Relaxed structures from a DFT study of atomic F adsorbed on bare monoclinic HfO2(001)

They can include metastable forms and reference structures, such as a clean host or a free molecule. Learned potentials proposed many of the starting structures, and made any amorphous part.

A slab (FHf32O64, net moment 1 μB), relaxed in r2SCAN+rVV10 with the first 24 atoms held:
97
Lattice="10.179 0 0 0 10.3684 0 0 0 27" pbc="T T F"
O 4.043 3.686 5
O 9.132 3.686 5
O 4.043 8.87 5
O 9.132 8.87 5
O 1.29 1.035 5.263
O 6.38 1.035 5.263
O 1.29 6.219 5.263
O 6.38 6.219 5.263
Hf 2.806 4.949 5.895
Hf 7.896 4.949 5.895
Hf 2.806 10.133 5.895
Hf 7.896 10.133 5.895
Hf 0.106 2.399 6.099
Hf 5.196 2.399 6.099
Hf 0.106 7.583 6.099
Hf 5.196 7.583 6.099
O 1.55 3.67 6.667
O 6.64 3.67 6.667
O 1.55 8.854 6.667
O 6.64 8.854 6.667
O 3.633 1.3 6.998
O 8.723 1.3 6.998
O 3.633 6.484 6.998
O 8.723 6.484 6.998
O 3.935 3.971 7.554
O 9.023 3.967 7.577
O 3.925 9.141 7.591
O 9.014 9.162 7.6
O 0.866 1.601 8
O 5.963 1.592 7.977
O 0.867 6.786 8.006
O 5.961 6.784 7.996
Hf 2.487 2.8 8.449
Hf 7.572 2.793 8.458
Hf 2.461 8 8.479
Hf 7.556 7.991 8.467
Hf 4.769 0.213 8.812
Hf 9.827 0.246 8.834
Hf 4.736 5.41 8.811
Hf 9.84 5.401 8.828
O 1.225 4.153 9.296
O 6.338 4.187 9.259
O 6.328 9.329 9.309
O 1.221 9.369 9.305
O 3.197 1.276 9.707
O 8.261 1.278 9.704
O 3.167 6.479 9.735
O 8.271 6.489 9.748
O 3.618 3.833 10.081
O 8.713 3.839 10.151
O 3.56 9.005 10.204
O 8.675 9.012 10.213
O 5.59 0.987 10.607
O 0.459 1.026 10.714
O 0.417 6.161 10.702
O 5.501 6.158 10.698
Hf 2.09 4.943 11.083
Hf 7.15 4.934 11.064
Hf 2.055 10.141 11.095
Hf 7.16 10.159 11.122
Hf 4.402 2.402 11.399
Hf 9.493 2.491 11.532
Hf 4.261 7.519 11.522
Hf 9.352 7.535 11.475
O 6.02 3.524 11.87
O 0.751 8.764 11.932
O 0.896 3.66 12.048
O 5.773 8.885 11.967
O 2.88 1.27 12.307
O 8.026 1.289 12.326
O 2.725 6.396 12.389
O 7.768 6.496 12.374
O 3.381 3.843 12.624
O 8.274 4.004 12.765
O 3.071 9.098 12.889
O 8.159 9.138 12.896
O 5.297 1.57 13.246
O 5.019 6.826 13.391
O 0.121 1.771 13.486
O 0.005 6.689 13.458
Hf 1.943 2.679 13.757
Hf 6.794 2.847 13.842
Hf 1.449 8.066 13.768
Hf 6.485 8.126 13.825
Hf 4.072 0.212 13.957
Hf 9.042 0.319 14.002
Hf 3.829 5.225 14.084
Hf 8.611 5.651 14.073
O 5.477 4.179 14.538
O 0.347 9.393 14.645
O 5.423 9.413 14.812
O 2.843 1.331 14.934
O 7.71 1.36 14.926
O 2.219 4.292 14.855
O 2.878 6.989 14.987
O 7.588 6.967 15.007
F 8.207 4.072 15.259

A slab (FHf32O64, net moment 1 μB), relaxed in r2SCAN+rVV10 with the first 24 atoms held:
97
Lattice="10.179 0 0 0 10.3684 0 0 0 27" pbc="T T F"
O 4.043 3.686 5
O 9.132 3.686 5
O 4.043 8.87 5
O 9.132 8.87 5
O 1.29 1.035 5.263
O 6.38 1.035 5.263
O 1.29 6.219 5.263
O 6.38 6.219 5.263
Hf 2.806 4.949 5.895
Hf 7.896 4.949 5.895
Hf 2.806 10.133 5.895
Hf 7.896 10.133 5.895
Hf 0.106 2.399 6.099
Hf 5.196 2.399 6.099
Hf 0.106 7.583 6.099
Hf 5.196 7.583 6.099
O 1.55 3.67 6.667
O 6.64 3.67 6.667
O 1.55 8.854 6.667
O 6.64 8.854 6.667
O 3.633 1.3 6.998
O 8.723 1.3 6.998
O 3.633 6.484 6.998
O 8.723 6.484 6.998
O 3.934 3.972 7.556
O 9.02 3.963 7.597
O 3.924 9.138 7.59
O 9.016 9.162 7.597
O 0.87 1.598 7.992
O 5.963 1.598 7.976
O 0.87 6.78 8.003
O 5.96 6.79 7.995
Hf 2.481 2.805 8.446
Hf 7.562 2.802 8.474
Hf 2.458 8.002 8.482
Hf 7.56 7.99 8.466
Hf 4.775 0.21 8.805
Hf 9.818 0.254 8.827
Hf 4.741 5.414 8.81
Hf 9.843 5.403 8.836
O 1.214 4.137 9.315
O 6.355 4.212 9.259
O 6.331 9.329 9.305
O 1.216 9.375 9.303
O 3.206 1.286 9.704
O 8.259 1.284 9.703
O 3.172 6.484 9.734
O 8.281 6.492 9.74
O 3.612 3.84 10.08
O 8.716 3.856 10.218
O 3.559 9.012 10.206
O 8.677 9.025 10.213
O 5.593 0.984 10.591
O 0.467 1.055 10.697
O 0.438 6.175 10.693
O 5.503 6.157 10.695
Hf 2.092 4.947 11.093
Hf 7.148 4.958 11.097
Hf 2.049 10.145 11.09
Hf 7.161 10.159 11.122
Hf 4.373 2.383 11.366
Hf 4.269 7.52 11.523
Hf 9.362 7.54 11.47
Hf 9.524 2.492 11.561
O 6.023 3.497 11.826
O 0.757 8.796 11.944
O 5.793 8.874 11.959
O 0.895 3.693 12.105
O 2.867 1.264 12.305
O 8.029 1.3 12.332
O 7.797 6.515 12.348
O 2.75 6.381 12.392
O 3.408 3.821 12.635
O 8.245 3.998 12.917
O 3.088 9.077 12.888
O 8.176 9.16 12.911
O 5.283 1.509 13.183
O 0.021 6.735 13.406
O 5.05 6.811 13.375
O 0.159 1.731 13.469
Hf 1.973 2.676 13.792
Hf 6.736 2.771 13.757
Hf 1.454 8.084 13.777
Hf 6.542 8.078 13.812
Hf 4.091 0.159 13.956
Hf 9.052 0.336 14.025
Hf 3.884 5.207 14.088
Hf 8.735 5.633 14.133
O 5.569 4.169 14.547
O 0.35 9.404 14.664
O 5.486 9.402 14.787
O 2.876 1.296 14.932
O 7.759 1.473 14.935
O 2.347 4.251 14.909
O 7.599 6.908 15.017
O 2.905 6.984 14.959
F 9.42 4.431 15.466

A slab (FHf32O64, net moment 1 μB), relaxed in r2SCAN+rVV10 with the first 24 atoms held:
97
Lattice="10.179 0 0 0 10.3684 0 0 0 27" pbc="T T F"
O 4.043 3.686 5
O 9.132 3.686 5
O 4.043 8.87 5
O 9.132 8.87 5
O 1.29 1.035 5.263
O 6.38 1.035 5.263
O 1.29 6.219 5.263
O 6.38 6.219 5.263
Hf 2.806 4.949 5.895
Hf 7.896 4.949 5.895
Hf 2.806 10.133 5.895
Hf 7.896 10.133 5.895
Hf 0.106 2.399 6.099
Hf 5.196 2.399 6.099
Hf 0.106 7.583 6.099
Hf 5.196 7.583 6.099
O 1.55 3.67 6.667
O 6.64 3.67 6.667
O 1.55 8.854 6.667
O 6.64 8.854 6.667
O 3.633 1.3 6.998
O 8.723 1.3 6.998
O 3.633 6.484 6.998
O 8.723 6.484 6.998
O 3.924 3.958 7.593
O 9.015 3.973 7.593
O 9.019 9.15 7.596
O 3.931 9.156 7.567
O 0.872 1.597 7.996
O 5.958 1.607 7.996
O 0.872 6.784 7.985
O 5.963 6.785 7.984
Hf 2.46 2.818 8.483
Hf 7.556 2.811 8.464
Hf 2.472 7.997 8.454
Hf 7.563 7.988 8.472
Hf 4.737 0.234 8.813
Hf 9.839 0.229 8.83
Hf 4.765 5.402 8.811
Hf 9.826 5.434 8.821
O 1.222 4.184 9.294
O 6.329 4.159 9.297
O 1.221 9.345 9.301
O 6.345 9.391 9.259
O 3.176 1.303 9.747
O 8.281 1.321 9.736
O 3.196 6.479 9.709
O 8.275 6.488 9.716
O 3.603 9.029 10.114
O 3.574 3.829 10.211
O 8.674 3.856 10.206
O 8.704 9.047 10.22
O 5.562 6.16 10.622
O 0.455 1.014 10.674
O 5.512 0.973 10.691
O 0.474 6.225 10.657
Hf 2.064 4.975 11.092
Hf 7.138 4.958 11.122
Hf 2.084 10.144 11.096
Hf 7.128 10.119 11.09
Hf 4.326 7.557 11.407
Hf 4.283 2.338 11.534
Hf 9.377 2.373 11.452
Hf 9.499 7.614 11.526
O 0.762 3.636 11.939
O 5.991 8.686 11.854
O 5.853 3.615 11.955
O 0.878 8.847 12.027
O 7.89 1.245 12.348
O 2.846 6.44 12.317
O 7.976 6.454 12.333
O 2.767 1.207 12.424
O 3.34 9.023 12.707
O 3.101 3.917 12.881
O 8.192 3.932 12.924
O 8.247 9.11 12.946
O 5.239 6.689 13.218
O 0.066 1.574 13.349
O 5.107 1.593 13.372
O 0.14 6.827 13.363
Hf 1.48 2.922 13.761
Hf 6.56 2.866 13.845
Hf 6.716 7.917 13.763
Hf 1.77 8.061 13.906
Hf 8.867 0.375 14.032
Hf 3.975 5.421 13.998
Hf 9.055 5.491 14.017
Hf 3.928 0.031 14.088
O 5.561 9.325 14.567
O 0.368 4.219 14.673
O 5.434 4.209 14.73
O 0.1 9.262 14.689
O 2.743 6.596 14.927
O 7.789 6.668 14.945
O 7.699 1.606 14.976
F 2.796 1.893 14.959
O 2.451 9.547 15.069
